Relaxed structures from a DFT study of the Σ79 (10 7 3)[-111] symmetric tilt grain boundary in fcc Cu

They can include metastable forms and reference structures, such as a clean host or a free molecule. Learned potentials proposed many of the starting structures, and made any amorphous part.

One form of the boundary (Cu166), relaxed in r2SCAN:
166
Lattice="6.1932 0 0 -2.0644 12.9746 0 0 0 24.0615" pbc="T T T"
Cu 1.528 1.849 0.038
Cu -0.483 5.712 0.065
Cu 1.539 10.967 0.236
Cu 3.63 7.132 0.498
Cu -0.516 3.244 0.575
Cu -0.533 12.329 0.652
Cu 1.557 8.494 0.913
Cu 5.644 0.775 1.085
Cu 3.633 4.639 1.112
Cu -0.522 9.894 1.267
Cu 3.579 2.18 1.523
Cu 1.566 6.053 1.457
Cu 3.616 11.313 1.682
Cu -0.492 7.447 1.91
Cu 1.552 3.551 1.977
Cu 1.548 12.655 2.105
Cu 1.503 1.069 2.426
Cu 3.605 8.849 2.363
Cu -0.518 4.98 2.485
Cu 1.547 10.249 2.649
Cu 5.615 2.526 2.921
Cu 3.623 6.409 2.885
Cu -0.488 11.624 3.104
Cu 1.569 7.732 3.427
Cu 5.659 0.085 3.579
Cu 3.647 3.867 3.654
Cu -0.522 9.194 3.706
Cu 3.555 1.38 3.827
Cu 1.581 5.254 3.78
Cu 3.587 10.685 4.082
Cu 1.434 2.684 4.279
Cu -0.585 6.76 4.325
Cu 1.595 0.374 4.851
Cu 3.676 8.26 4.944
Cu -0.336 4.378 4.964
Cu 1.55 9.636 4.967
Cu 3.478 5.812 5.232
Cu 1.732 12.177 5.212
Cu 5.403 1.931 5.29
Cu -0.611 10.933 5.521
Cu 2.094 4.047 6.008
Cu 1.134 6.294 5.975
Cu 3.17 1.738 6.204
Cu -0.215 8.465 6.158
Cu 3.954 12.7 6.245
Cu 3.365 10.28 6.47
Cu 4.397 3.793 6.71
Cu 4.986 6.212 6.935
Cu 0.817 1.978 7.022
Cu 2.138 8.225 6.977
Cu 1.061 10.534 7.172
Cu 0.102 12.782 7.206
Cu 0.422 4.445 7.659
Cu 4.371 8.418 7.89
Cu 2.446 12.299 7.949
Cu 2.764 5.69 7.968
Cu 4.709 1.773 8.236
Cu 2.582 3.149 8.213
Cu -1.368 10.865 8.216
Cu 0.563 6.862 8.329
Cu 0.447 0.273 8.856
Cu 0.402 9.171 8.902
Cu 4.619 4.198 9.099
Cu 2.523 7.867 9.353
Cu 0.548 11.741 9.401
Cu 0.511 2.707 9.474
Cu 2.615 10.354 9.526
Cu 4.627 6.573 9.601
Cu 2.601 1.245 9.754
Cu 0.544 5.137 10.076
Cu 4.583 9.014 10.259
Cu 2.59 12.896 10.296
Cu 2.579 3.762 10.532
Cu -1.55 11.467 10.695
Cu 4.637 2.361 10.817
Cu 0.471 7.556 10.755
Cu 2.58 6.167 11.075
Cu 0.519 10.038 11.203
Cu 0.54 0.96 11.27
Cu 4.648 4.826 11.499
Cu 2.547 8.667 11.658
Cu 0.534 12.54 11.724
Cu 0.51 3.407 11.914
Cu 4.612 7.262 12.096
Cu 2.601 11.126 12.068
Cu 2.589 2.007 12.267
Cu 0.499 5.842 12.528
Cu -1.548 9.731 12.606
Cu 4.662 0.645 12.683
Cu 2.572 4.48 12.944
Cu 0.496 8.336 13.143
Cu -1.515 12.2 13.115
Cu 4.651 3.081 13.298
Cu 2.563 6.922 13.487
Cu 0.55 10.795 13.554
Cu 0.513 1.662 13.713
Cu 4.621 5.528 13.941
Cu 2.577 9.423 14.008
Cu 2.581 0.32 14.136
Cu 0.524 4.126 14.394
Cu 4.647 7.995 14.516
Cu 2.626 11.906 14.456
Cu 2.582 2.725 14.679
Cu 0.506 6.566 14.916
Cu -1.486 10.448 14.952
Cu 4.617 1.35 15.135
Cu 2.56 5.243 15.458
Cu -1.531 12.889 15.61
Cu 4.65 3.78 15.737
Cu 0.482 9.108 15.685
Cu 2.548 7.721 15.811
Cu 0.574 11.595 15.858
Cu 0.542 2.29 16.112
Cu 2.694 10.291 16.31
Cu 4.714 6.215 16.355
Cu 2.534 12.6 16.882
Cu 2.579 3.339 16.998
Cu 0.452 4.714 16.975
Cu 4.464 8.597 16.995
Cu 2.397 0.798 17.243
Cu 0.651 7.162 17.263
Cu -1.274 11.044 17.321
Cu 4.739 2.042 17.552
Cu 2.994 6.68 18.005
Cu 2.035 8.928 18.039
Cu 4.344 4.509 18.189
Cu 0.958 11.237 18.234
Cu 0.175 0.275 18.276
Cu 0.764 2.695 18.501
Cu -0.268 9.182 18.741
Cu 1.991 4.75 19.008
Cu -0.857 6.762 18.966
Cu 3.312 10.996 19.053
Cu 4.027 0.193 19.237
Cu 3.067 2.44 19.203
Cu 3.707 8.529 19.69
Cu -0.242 4.557 19.921
Cu 1.683 0.675 19.979
Cu 1.365 7.285 19.999
Cu 5.497 2.11 20.247
Cu 1.547 9.826 20.244
Cu -0.58 11.202 20.267
Cu 3.566 6.113 20.36
Cu 3.727 3.804 20.932
Cu 3.682 12.702 20.886
Cu -0.49 8.777 21.13
Cu 3.58 1.233 21.431
Cu 1.606 5.107 21.384
Cu 3.618 10.268 21.505
Cu 1.514 2.621 21.557
Cu -0.498 6.402 21.632
Cu 1.527 11.73 21.784
Cu 3.585 7.837 22.107
Cu 1.538 0.079 22.326
Cu -0.454 3.961 22.29
Cu 1.55 9.213 22.563
Cu 5.679 1.507 22.726
Cu 3.658 5.418 22.786
Cu -0.508 10.613 22.848
Cu 1.549 6.807 23.106
Cu 3.609 2.936 23.234
Cu 3.588 12.015 23.301
Cu -0.519 8.149 23.529
Cu 1.582 4.308 23.688
Cu 3.595 0.434 23.755
Cu 3.619 9.568 23.944

One form of the boundary (Cu166), relaxed in r2SCAN:
166
Lattice="6.1932 0 0 -2.0644 12.9746 0 0 0 24.1844" pbc="T T T"
Cu 0.015 6.275 0.099
Cu 2.114 2.431 0.283
Cu 2.063 11.552 0.38
Cu 4.117 7.691 0.557
Cu 0.037 3.838 0.672
Cu 0.001 12.941 0.757
Cu 2.073 9.096 0.858
Cu 4.184 5.234 1.151
Cu 0.046 1.37 1.273
Cu 0.003 10.428 1.396
Cu 2.065 6.576 1.498
Cu 4.154 2.836 1.778
Cu -0.028 7.999 1.892
Cu 4.109 11.9 1.852
Cu 2.105 4.214 2.039
Cu 4.153 0.38 2.085
Cu 4.201 9.39 2.479
Cu 0.035 5.525 2.616
Cu 2.118 1.643 2.706
Cu 2.084 10.723 2.785
Cu 0.043 3.084 3.04
Cu 4.095 6.894 2.982
Cu 2.054 8.325 3.109
Cu 0.024 12.179 3.065
Cu 0.244 0.738 4.134
Cu 4.398 4.62 4.149
Cu 4.212 2.05 4.223
Cu 2.193 3.487 4.243
Cu 2.073 5.947 4.214
Cu -0.031 7.371 4.227
Cu 0.112 9.82 4.198
Cu 4.178 11.15 4.225
Cu 2.184 12.59 4.247
Cu 0.006 3.042 5.408
Cu 2.032 8.29 5.355
Cu -0.012 12.148 5.391
Cu 4.078 6.857 5.459
Cu 2.06 1.604 5.728
Cu 2.053 10.69 5.661
Cu -0.004 5.488 5.807
Cu 4.179 9.367 5.953
Cu 4.087 0.357 6.4
Cu 2.045 4.178 6.44
Cu -0.06 7.969 6.562
Cu 4.059 11.875 6.601
Cu 4.102 2.807 6.669
Cu 2.028 6.54 6.949
Cu -0.037 10.399 7.057
Cu -0.01 1.342 7.188
Cu 4.139 5.204 7.298
Cu 2.032 9.068 7.597
Cu -0.059 12.908 7.702
Cu -0.018 3.806 7.778
Cu 4.076 7.665 7.883
Cu 2.014 11.521 8.079
Cu 2.063 2.393 8.17
Cu -0.028 6.243 8.343
Cu 4.093 10.134 8.462
Cu 4.116 1.055 8.689
Cu 2.062 4.868 8.8
Cu -0.051 8.714 8.954
Cu 4.083 12.592 9.058
Cu 4.127 3.494 9.158
Cu 2.026 7.324 9.354
Cu -0.05 11.165 9.492
Cu 0 2.084 9.632
Cu 4.117 5.952 9.751
Cu 2.018 9.808 9.956
Cu 2.044 0.677 10.074
Cu -0.002 4.538 10.213
Cu 4.085 8.407 10.325
Cu 2.032 12.264 10.479
Cu 2.065 3.135 10.59
Cu -0.031 6.995 10.786
Cu 4.079 10.861 10.917
Cu 4.129 1.78 11.062
Cu 2.059 5.62 11.187
Cu -0.048 9.449 11.386
Cu -0.008 0.352 11.493
Cu 4.135 4.232 11.588
Cu 2.02 8.076 11.749
Cu -0.04 11.89 11.874
Cu -0.007 2.813 12.079
Cu 4.114 6.7 12.191
Cu 2.015 10.544 12.375
Cu 2.066 1.423 12.472
Cu 0.011 5.284 12.649
Cu 4.127 0.034 12.849
Cu 4.091 9.136 12.764
Cu 2.056 3.879 12.95
Cu -0.055 7.741 13.243
Cu 4.083 11.604 13.365
Cu 4.126 2.547 13.488
Cu 2.064 6.398 13.591
Cu 0.02 1.075 13.944
Cu -0.026 10.139 13.87
Cu 4.157 4.975 13.984
Cu 2.024 8.761 14.131
Cu -0.025 12.594 14.177
Cu -0.073 3.584 14.572
Cu 4.093 7.449 14.708
Cu 2.011 11.331 14.798
Cu 2.044 2.252 14.878
Cu 0.034 6.081 15.074
Cu 4.085 9.891 15.133
Cu 4.104 0.795 15.157
Cu 2.074 4.65 15.201
Cu -0.269 8.355 16.241
Cu 3.884 12.236 16.227
Cu 1.945 0.384 16.339
Cu -0.05 1.825 16.318
Cu 4.017 3.154 16.29
Cu 4.16 5.603 16.319
Cu 2.056 7.028 16.306
Cu 1.936 9.487 16.335
Cu -0.083 10.924 16.315
Cu 2.097 4.684 17.447
Cu 4.141 0.827 17.484
Cu 4.123 9.933 17.501
Cu 0.051 6.117 17.551
Cu 2.075 2.285 17.753
Cu 2.068 11.37 17.82
Cu 4.133 7.486 17.899
Cu -0.05 3.608 18.045
Cu 2.083 8.797 18.532
Cu 0.041 12.618 18.492
Cu 0.069 1.099 18.693
Cu 4.189 5.006 18.654
Cu 0.027 10.168 18.762
Cu 2.101 6.435 19.041
Cu 4.165 2.575 19.15
Cu 4.139 11.633 19.28
Cu -0.01 7.77 19.39
Cu 2.097 3.906 19.689
Cu 4.188 0.067 19.794
Cu 4.147 9.169 19.87
Cu 0.053 5.31 19.976
Cu 2.115 1.454 20.171
Cu 2.066 10.582 20.263
Cu 4.157 6.732 20.435
Cu 0.036 2.841 20.554
Cu 0.013 11.92 20.781
Cu 2.067 8.107 20.892
Cu 4.18 4.261 21.046
Cu 0.045 0.383 21.151
Cu 0.002 9.48 21.251
Cu 2.103 5.65 21.446
Cu 4.179 1.81 21.584
Cu 4.128 10.891 21.724
Cu 0.012 7.023 21.843
Cu 2.111 3.166 22.049
Cu 2.085 12.298 22.167
Cu 4.131 8.436 22.305
Cu 0.044 4.567 22.417
Cu 2.097 0.71 22.572
Cu 2.064 9.84 22.682
Cu 4.16 5.98 22.878
Cu 0.05 2.113 23.009
Cu 0 11.195 23.154
Cu 2.069 7.355 23.28
Cu 4.177 3.525 23.478
Cu 4.137 12.623 23.585
Cu -0.006 8.743 23.681
Cu 2.109 4.899 23.842
Cu 4.169 1.085 23.967
Cu 4.136 10.161 24.171

One form of the boundary (Cu162), relaxed in r2SCAN:
162
Lattice="6.1932 0 0 -2.0644 12.9746 0 0 0 23.5322" pbc="T T T"
Cu -0.463 5.96 0.194
Cu 1.603 2.111 0.267
Cu 1.526 11.207 0.328
Cu 3.595 7.379 0.593
Cu -0.464 3.51 0.748
Cu -0.527 12.59 0.835
Cu 1.506 8.726 0.964
Cu 3.662 4.901 1.231
Cu 5.697 1.03 1.279
Cu -0.557 10.126 1.347
Cu 1.592 6.288 1.582
Cu 3.65 2.45 1.704
Cu 3.57 11.542 1.777
Cu -0.517 7.661 1.983
Cu 1.601 3.82 2.22
Cu 1.526 12.921 2.296
Cu 3.559 9.079 2.387
Cu -0.463 5.236 2.601
Cu 1.547 1.38 2.673
Cu 1.486 10.482 2.771
Cu 5.717 2.773 3.145
Cu 3.667 6.645 3.051
Cu -0.549 11.845 3.199
Cu 1.545 7.992 3.419
Cu 5.638 0.288 3.661
Cu 3.648 4.182 3.663
Cu -0.578 9.354 3.725
Cu 1.614 5.589 3.999
Cu 3.589 1.722 4.068
Cu 3.509 10.836 4.166
Cu -0.444 6.939 4.509
Cu 1.609 3.058 4.801
Cu 3.572 8.402 4.858
Cu 1.547 12.214 4.884
Cu 1.54 0.568 4.982
Cu -0.449 4.525 4.961
Cu 1.452 9.731 5.123
Cu 5.564 2.014 5.48
Cu 3.607 6.068 5.512
Cu -0.664 10.993 5.505
Cu 3.748 12.625 6.128
Cu 3.808 3.712 6.17
Cu -0.523 8.702 6.16
Cu 1.538 5.024 6.33
Cu 1.646 7.507 6.403
Cu 3.379 1.272 6.46
Cu 3.342 10.193 6.554
Cu -0.674 5.995 7.061
Cu 1.016 1.453 7.203
Cu -0.07 3.582 7.234
Cu 0.087 12.317 7.206
Cu 3.883 7.922 7.464
Cu 1.158 9.895 7.569
Cu 2.337 12.067 7.898
Cu 2.378 3.238 7.98
Cu 3.001 5.654 8.028
Cu -1.211 10.267 8.244
Cu 4.863 1.539 8.25
Cu 0.008 7.938 8.391
Cu -1.663 12.75 8.825
Cu 4.566 3.962 8.941
Cu 2.277 7.765 9.146
Cu 0.754 5.145 9.158
Cu 2.599 1.074 9.407
Cu 0.526 2.542 9.423
Cu 0.517 11.514 9.418
Cu 4.7 6.35 9.514
Cu 2.644 10.192 9.54
Cu 4.54 8.702 10.09
Cu 2.533 12.674 10.255
Cu 2.575 3.565 10.351
Cu 4.634 2.134 10.706
Cu 0.461 7.271 10.654
Cu -1.576 11.164 10.687
Cu 2.58 5.96 10.832
Cu 0.476 9.723 11.032
Cu 0.54 0.713 11.134
Cu 4.708 4.6 11.304
Cu 2.523 8.422 11.536
Cu 0.545 3.198 11.747
Cu 0.488 12.298 11.68
Cu 4.592 7.014 11.96
Cu 2.526 10.864 12.033
Cu 2.603 1.768 12.094
Cu 0.534 5.596 12.359
Cu 4.593 9.464 12.514
Cu 4.655 0.385 12.602
Cu 2.623 4.249 12.73
Cu 0.467 8.074 12.998
Cu -1.568 11.945 13.045
Cu 4.686 2.848 13.113
Cu 2.537 6.687 13.348
Cu 0.559 1.433 13.543
Cu 0.478 10.525 13.47
Cu 4.645 5.313 13.749
Cu 2.528 9.155 13.986
Cu 2.603 0.053 14.062
Cu 0.57 3.896 14.153
Cu 4.591 7.738 14.367
Cu 2.581 11.594 14.439
Cu 2.643 2.492 14.537
Cu 0.462 6.33 14.818
Cu -1.588 10.201 14.911
Cu 4.678 1.129 14.965
Cu 2.584 4.982 15.185
Cu 0.481 8.793 15.429
Cu -1.51 12.687 15.427
Cu 4.707 3.621 15.491
Cu 2.515 7.386 15.765
Cu 0.54 11.253 15.834
Cu 0.62 2.138 15.932
Cu 4.572 6.036 16.275
Cu 0.557 4.573 16.624
Cu 2.52 9.916 16.567
Cu 2.582 0.761 16.65
Cu 4.577 8.449 16.727
Cu 2.589 12.406 16.749
Cu 2.676 3.243 16.889
Cu -1.436 10.961 17.246
Cu 4.793 1.982 17.272
Cu 0.522 6.907 17.278
Cu 0.381 0.35 17.894
Cu 4.652 4.273 17.926
Cu 0.321 9.263 17.936
Cu 2.591 7.95 18.097
Cu 2.483 5.468 18.169
Cu 0.75 11.703 18.226
Cu 0.787 2.781 18.32
Cu 4.803 6.979 18.827
Cu 4.042 0.658 18.972
Cu 4.199 9.393 19
Cu 3.113 11.522 18.969
Cu 0.246 5.052 19.23
Cu 2.971 3.08 19.335
Cu 1.792 0.908 19.665
Cu 1.751 9.736 19.746
Cu 1.128 7.321 19.794
Cu 5.34 2.707 20.01
Cu -0.735 11.435 20.016
Cu 4.121 5.037 20.157
Cu 5.792 0.224 20.591
Cu -0.437 9.013 20.708
Cu 1.851 5.21 20.912
Cu 3.375 7.83 20.924
Cu 3.612 1.461 21.184
Cu 3.603 10.432 21.189
Cu 1.529 11.901 21.173
Cu 1.485 2.782 21.306
Cu -0.571 6.625 21.28
Cu -0.411 4.273 21.856
Cu 1.596 0.301 22.021
Cu 1.554 9.409 22.118
Cu 3.668 5.704 22.42
Cu 5.704 1.81 22.453
Cu -0.505 10.841 22.472
Cu 1.549 7.015 22.598
Cu 3.652 3.252 22.798
Cu 3.589 12.262 22.9
Cu -0.579 8.374 23.07
Cu 1.606 4.553 23.302
Cu 3.641 0.677 23.446
Cu 3.584 9.776 23.513

The cleaved cell (Cu166), relaxed in r2SCAN:
166
Lattice="6.1932 0 0 -2.0644 12.9746 0 0 0 37.1844" pbc="T T F"
Cu 2.066 8.343 6.873
Cu 0 12.19 7.003
Cu 0.013 3.084 7.137
Cu 4.107 6.961 7.234
Cu 2.031 10.789 7.353
Cu 2.038 1.666 7.482
Cu -0.026 5.543 7.608
Cu 4.098 9.413 7.714
Cu 4.097 0.284 7.852
Cu 2.046 4.135 7.979
Cu -0.036 7.99 8.111
Cu 4.086 11.851 8.25
Cu 4.097 2.736 8.373
Cu 2.028 6.566 8.522
Cu -0.056 10.42 8.665
Cu -0.05 1.31 8.799
Cu 4.096 5.18 8.928
Cu 2.013 9.067 9.16
Cu -0.046 12.917 9.289
Cu -0.033 3.811 9.42
Cu 4.1 7.666 9.565
Cu 2.033 11.534 9.71
Cu 2.045 2.414 9.834
Cu -0.023 6.273 9.993
Cu 4.097 10.133 10.135
Cu 4.115 1.025 10.264
Cu 2.058 4.882 10.392
Cu -0.034 8.731 10.563
Cu 4.106 12.595 10.696
Cu 4.119 3.485 10.813
Cu 2.038 7.335 10.967
Cu -0.031 11.178 11.11
Cu -0.01 2.078 11.256
Cu 4.118 5.942 11.388
Cu 2.028 9.802 11.562
Cu 2.056 0.677 11.679
Cu 0 4.538 11.83
Cu 4.1 8.401 11.972
Cu 2.048 12.262 12.103
Cu 2.059 3.143 12.221
Cu -0.023 7.002 12.413
Cu 4.091 10.861 12.555
Cu 4.129 1.766 12.671
Cu 2.061 5.62 12.802
Cu -0.038 9.454 13.002
Cu 0.001 0.354 13.118
Cu 4.135 4.228 13.224
Cu 2.028 8.077 13.377
Cu -0.028 11.897 13.498
Cu -0.009 2.815 13.706
Cu 4.118 6.697 13.829
Cu 2.022 10.542 13.999
Cu 2.07 1.425 14.09
Cu 0.011 5.286 14.271
Cu 4.099 9.137 14.401
Cu 4.136 0.034 14.478
Cu 2.056 3.884 14.584
Cu -0.048 7.744 14.876
Cu 4.092 11.603 14.998
Cu 4.127 2.538 15.11
Cu 2.066 6.391 15.218
Cu -0.019 10.139 15.494
Cu 0.024 1.07 15.569
Cu 4.158 4.966 15.62
Cu 2.03 8.754 15.764
Cu -0.015 12.592 15.803
Cu -0.07 3.578 16.196
Cu 4.096 7.442 16.339
Cu 2.02 11.324 16.422
Cu 2.047 2.246 16.496
Cu 0.039 6.076 16.703
Cu 4.109 0.79 16.787
Cu 2.077 4.644 16.837
Cu 4.093 9.888 16.767
Cu -0.05 1.824 17.945
Cu 4.016 3.152 17.914
Cu 2.064 7.027 17.939
Cu -0.264 8.355 17.869
Cu -0.073 10.926 17.948
Cu 3.885 12.234 17.872
Cu 1.942 0.39 17.965
Cu 4.168 5.603 17.955
Cu 1.942 9.489 17.969
Cu 4.136 0.83 19.112
Cu 2.1 4.698 19.083
Cu 4.132 9.935 19.134
Cu 0.059 6.126 19.187
Cu 2.075 2.292 19.38
Cu 4.142 7.487 19.535
Cu 2.073 11.37 19.455
Cu -0.051 3.612 19.667
Cu 0.042 12.616 20.114
Cu 2.095 8.797 20.167
Cu 0.07 1.098 20.315
Cu 4.195 5.008 20.286
Cu 0.037 10.168 20.399
Cu 2.11 6.438 20.69
Cu 4.163 2.574 20.781
Cu 4.142 11.632 20.911
Cu 0.003 7.774 21.035
Cu 2.096 3.909 21.32
Cu 4.188 0.064 21.424
Cu 4.162 9.169 21.505
Cu 0.059 5.312 21.616
Cu 2.114 1.453 21.802
Cu 2.076 10.58 21.904
Cu 4.171 6.734 22.069
Cu 0.032 2.845 22.176
Cu 0.023 11.931 22.407
Cu 2.087 8.119 22.535
Cu 4.181 4.264 22.667
Cu 0.05 0.39 22.773
Cu 0.021 9.494 22.9
Cu 2.11 5.66 23.096
Cu 4.171 1.804 23.221
Cu 4.141 10.898 23.351
Cu 0.033 7.039 23.488
Cu 2.102 3.177 23.672
Cu 2.097 12.298 23.801
Cu 4.158 8.442 23.935
Cu 0.045 4.576 24.058
Cu 2.101 0.713 24.219
Cu 2.083 9.84 24.349
Cu 4.171 5.983 24.505
Cu 0.037 2.114 24.63
Cu 0.02 11.216 24.792
Cu 2.099 7.376 24.941
Cu 4.171 3.52 25.079
Cu 4.16 12.626 25.205
Cu 0.029 8.761 25.348
Cu 2.105 4.908 25.504
Cu 4.164 1.053 25.635
Cu 4.149 10.159 25.783
Cu 0.036 6.301 25.922
Cu 2.099 2.437 26.074
Cu 2.087 11.557 26.21
Cu 4.158 7.706 26.356
Cu 0.035 3.846 26.486
Cu 0.026 12.957 26.631
Cu 2.095 9.109 26.775
Cu 4.165 5.251 26.919
Cu 0.032 1.386 27.051
Cu 0.018 10.496 27.194
Cu 2.092 6.642 27.339
Cu 4.159 2.787 27.477
Cu 4.151 11.89 27.609
Cu 0.01 8.033 27.754
Cu 2.076 4.169 27.895
Cu 4.135 0.315 28.027
Cu 4.137 9.401 28.243
Cu 0.003 5.534 28.377
Cu 2.067 1.671 28.521
Cu 2.072 10.79 28.655
Cu 4.146 6.963 28.803
Cu 0.017 3.103 28.936
Cu 0.015 12.213 29.075
Cu 2.091 8.36 29.193
Cu 4.156 4.511 29.332
Cu 0.025 0.661 29.468
Cu 0.017 9.763 29.572
Cu 2.09 5.892 29.694
Cu 4.155 2.039 29.831
Cu 4.153 11.181 29.939
Cu 0.063 7.305 30.037
Cu 2.125 3.441 30.179
Cu 2.118 12.564 30.311

The cleaved cell (Cu166), relaxed in r2SCAN:
166
Lattice="6.1932 0 0 -2.0644 12.9746 0 0 0 37.1844" pbc="T T F"
Cu 2.106 8.364 6.479
Cu 4.146 6.988 6.837
Cu 2.108 10.803 6.994
Cu 2.113 1.702 7.135
Cu 0.011 5.603 7.235
Cu 4.14 9.427 7.337
Cu 4.138 0.29 7.492
Cu 2.071 4.154 7.606
Cu 0 8.039 7.713
Cu 4.134 11.893 7.865
Cu 4.15 2.765 7.977
Cu 2.064 6.585 8.122
Cu -0.012 10.479 8.25
Cu 0.006 1.369 8.386
Cu 4.136 5.203 8.526
Cu 2.039 9.087 8.764
Cu -0.007 12.91 8.804
Cu 0.004 3.809 8.932
Cu 4.131 7.687 9.171
Cu 2.06 11.562 9.297
Cu 2.069 2.433 9.414
Cu 0.005 6.287 9.591
Cu 4.138 10.163 9.727
Cu 4.155 1.056 9.849
Cu 2.081 4.902 9.988
Cu -0.004 8.754 10.162
Cu 4.158 12.629 10.277
Cu 4.165 3.513 10.393
Cu 2.066 7.357 10.562
Cu 0.013 11.211 10.69
Cu 0.031 2.112 10.843
Cu 4.144 5.962 10.986
Cu 2.101 0.703 11.249
Cu 2.067 9.831 11.154
Cu 0.031 4.557 11.418
Cu 4.131 8.426 11.568
Cu 2.096 12.29 11.679
Cu 2.098 3.161 11.799
Cu 0.004 7.02 12.007
Cu 4.136 10.889 12.138
Cu 4.173 1.792 12.252
Cu 2.089 5.641 12.395
Cu 0.002 9.479 12.59
Cu 0.051 0.381 12.697
Cu 4.17 4.248 12.812
Cu 2.06 8.099 12.959
Cu 0.02 11.922 13.065
Cu 0.026 2.837 13.296
Cu 4.147 6.72 13.423
Cu 2.065 10.574 13.585
Cu 2.114 1.449 13.668
Cu 0.043 5.305 13.868
Cu 4.142 9.163 13.988
Cu 4.19 0.061 14.055
Cu 2.087 3.901 14.161
Cu -0.017 7.767 14.466
Cu 4.14 11.628 14.578
Cu 4.159 2.564 14.7
Cu 2.093 6.423 14.812
Cu 0.025 10.163 15.085
Cu 0.069 1.092 15.154
Cu 4.184 4.993 15.203
Cu 2.076 8.784 15.327
Cu 0.044 12.612 15.358
Cu -0.054 3.596 15.804
Cu 4.124 7.47 15.949
Cu 2.069 11.355 16.027
Cu 2.075 2.269 16.088
Cu 0.05 6.102 16.296
Cu 4.144 0.814 16.366
Cu 2.097 4.667 16.407
Cu 4.125 9.92 16.352
Cu 1.946 0.382 17.514
Cu -0.048 1.817 17.532
Cu 4.166 5.595 17.537
Cu 1.944 9.481 17.527
Cu -0.074 10.918 17.539
Cu 4.016 3.145 17.565
Cu 2.06 7.018 17.553
Cu -0.264 8.348 17.573
Cu 3.889 12.229 17.623
Cu 4.108 0.791 18.694
Cu 2.083 4.655 18.655
Cu 4.103 9.889 18.72
Cu 0.045 6.084 18.78
Cu 2.049 2.252 18.975
Cu 4.112 7.447 19.143
Cu 2.024 11.328 19.056
Cu -0.067 3.583 19.272
Cu 2.049 8.76 19.729
Cu -0.012 12.591 19.672
Cu 0.029 1.07 19.9
Cu 4.17 4.974 19.866
Cu -0.005 10.137 19.99
Cu 2.082 6.399 20.271
Cu 4.132 2.542 20.36
Cu 4.097 11.602 20.483
Cu -0.03 7.742 20.616
Cu 2.067 3.88 20.901
Cu 4.14 0.029 21.004
Cu 4.12 9.135 21.089
Cu 0.028 5.283 21.209
Cu 2.076 1.42 21.384
Cu 2.038 10.541 21.487
Cu 4.139 6.698 21.659
Cu -0.001 2.813 21.765
Cu -0.018 11.899 21.977
Cu 2.052 8.085 22.113
Cu 0.007 0.355 22.35
Cu 4.149 4.231 22.251
Cu -0.016 9.461 22.482
Cu 2.08 5.629 22.678
Cu 4.134 1.772 22.794
Cu 4.104 10.866 22.926
Cu 0.003 7.01 23.07
Cu 2.07 3.148 23.251
Cu 2.055 12.265 23.378
Cu 4.126 8.412 23.517
Cu 0.014 4.546 23.645
Cu 2.058 0.678 23.794
Cu 2.049 9.807 23.929
Cu 4.143 5.953 24.092
Cu -0.003 2.08 24.208
Cu -0.018 11.182 24.366
Cu 2.071 7.346 24.524
Cu 4.14 3.488 24.661
Cu 4.116 12.589 24.78
Cu -0.001 8.729 24.932
Cu 2.08 4.883 25.085
Cu 4.119 1.019 25.206
Cu 4.116 10.127 25.366
Cu 0.01 6.273 25.502
Cu 2.061 2.411 25.64
Cu 2.049 11.521 25.791
Cu 4.13 7.675 25.94
Cu 0.008 3.815 26.066
Cu -0.016 12.914 26.205
Cu 2.065 9.078 26.361
Cu 4.142 5.219 26.508
Cu -0.015 1.348 26.622
Cu -0.013 10.46 26.778
Cu 2.066 6.616 26.925
Cu 4.127 2.752 27.058
Cu 4.112 11.853 27.193
Cu -0.021 8.002 27.339
Cu 2.062 4.149 27.481
Cu 4.11 0.279 27.602
Cu 4.106 9.369 27.83
Cu -0.024 5.519 27.948
Cu 2.049 1.667 28.016
Cu 2.048 10.766 28.25
Cu 4.112 6.932 28.391
Cu -0.027 3.107 28.472
Cu -0.01 12.15 28.655
Cu 2.062 8.331 28.782
Cu 4.121 4.483 28.938
Cu -0.014 0.584 29.045
Cu -0.012 9.716 29.16
Cu 2.054 5.855 29.28
Cu 4.13 2.029 29.477
Cu 4.117 11.138 29.536
Cu 0.031 7.269 29.624
Cu 2.068 3.399 29.823
Cu 2.056 12.559 29.945
Cu 2.083 0.964 30.342
Cu 0.052 2.299 30.706
